Relaxed crystal structures

ScAlCO (R-3m), relaxed in r2SCAN+rVV10:
{"group": "R-3m", "cell": {"a": 3.265, "c": 30.026}, "sites": [["Sc", "3a", 0, 0, 0], ["Sc", "3b", 0, 0, 0.5], ["Al", "6c", 0, 0, 0.2391], ["C", "6c", 0, 0, 0.1181], ["O", "6c", 0, 0, 0.3002]]}

NaAlSe2 (I4/mcm), relaxed in r2SCAN+rVV10:
{"group": "I4/mcm", "cell": {"a": 7.567, "c": 6.315}, "sites": [["Na", "4a", 0, 0, 0.25], ["Al", "4b", 0, 0.5, 0.25], ["Se", "8h", 0.1699, 0.6699, 0]]}

LiAlSe2 (Pna21), relaxed in r2SCAN+rVV10:
{"group": "Pna2_1", "cell": {"a": 6.825, "b": 8.236, "c": 6.534}, "sites": [["Li", "4a", 0.0863, 0.1219, 0], ["Al", "4a", 0.074, 0.6259, 0.0036], ["Se", "4a", 0.0652, 0.617, 0.37], ["Se", "4a", 0.0931, 0.1359, 0.3886]]}

LiAlO2 (P41212), relaxed in r2SCAN+rVV10:
{"group": "P4_12_12", "cell": {"a": 5.144, "c": 6.232}, "sites": [["Li", "4a", 0.1865, 0.1865, 0], ["Al", "4a", 0.8249, 0.8249, 0], ["O", "8b", 0.1658, 0.7925, 0.9792]]}

AlO(OH) (Pnma), relaxed in r2SCAN+rVV10:
{"group": "Pnma", "cell": {"a": 9.398, "b": 2.837, "c": 4.379}, "sites": [["Al", "4c", 0.1439, 0.25, 0.0466], ["O", "4c", 0.3017, 0.25, 0.7912], ["O", "4c", 0.4462, 0.25, 0.3022], ["H", "4c", 0.4109, 0.25, 0.0873]]}

CsAlO2 (Fd-3m), relaxed in r2SCAN+rVV10:
{"group": "Fd-3m", "origin": 2, "cell": {"a": 8.099}, "sites": [["Cs", "8a", 0.125, 0.125, 0.125], ["Al", "8b", 0.375, 0.375, 0.375], ["O", "16d", 0.5, 0.5, 0.5]]}

KAlO2 (Fd-3m), relaxed in r2SCAN+rVV10:
{"group": "Fd-3m", "origin": 2, "cell": {"a": 7.961}, "sites": [["K", "8a", 0.125, 0.125, 0.125], ["Al", "8b", 0.375, 0.375, 0.375], ["O", "16d", 0.5, 0.5, 0.5]]}
